Trigonal Ca6As3Br2Cl from first principles

Ca6As3Br2Cl was modelled from Ca2AsCl (P3m1; itself a randomly generated crystal) by replacing 66.7% of the Cl by Br in an ordered pattern.

Method
VASP relaxed the cell in PBEsol, with PBE PAW potentials (Cl, Ca_sv, As, Br), a 450 eV cutoff, Gaussian smearing of 0.02 eV. That geometry also served for the hybrid HSE06@PBE (GPAW). A copy was also relaxed with the machine-learned potential PET-OMat-S.

Computing times, on virtual CPUs of a shared server
Method | k-points | One run
PBEsol (VASP) | 4×4×4 | not given
HSE06@PBE (GPAW) | 2×2×2 | 79 s on 4 CPUs
PET-OMat-S | n/a | under 1 s on 1 CPU
One run is the wall time to compute the 12-atom cell from scratch, at fixed geometry with those k-points, plus any analysis of its bands, orbitals and charges, which differs between methods.

The formation energy's elemental references include the Br2 molecule.

Structure
data_Ca6As3Br2Cl
_symmetry_space_group_name_H-M 'P31m'
_symmetry_Int_Tables_number 157
_cell_length_a 7.509
_cell_length_b 7.509
_cell_length_c 7.433
_cell_angle_alpha 90
_cell_angle_beta 90
_cell_angle_gamma 120
loop_
_atom_site_label
_atom_site_fract_x
_atom_site_fract_y
_atom_site_fract_z
Br1 0.3333 0.6667 0.0141
Cl1 0 0 0.0185
Ca1 0.3333 0.6667 0.6284
Ca2 0 0 0.6425
Ca3 0 0.6728 0.2457
As1 0 0.3319 0.4542

Properties
Property | Method and value
Band gap (eV) | PBEsol gives 1.74, HSE06@PBE gives 2.42
Formation energy (eV/atom) | PBEsol gives −1.594, PET-OMat-S gives −1.615
Volume per atom (Å³) | PBEsol gives 30.25, PET-OMat-S gives 31.67
Mean static permittivity | PBEsol gives 9.8

In PBEsol the gap is nearly direct in this ordered cell; the valence edge is mainly As p and Ca d; the conduction edge is mainly As s, Ca s and Br s.

Stability
At 0 K, PBEsol finds no imaginary vibration at the zone centre.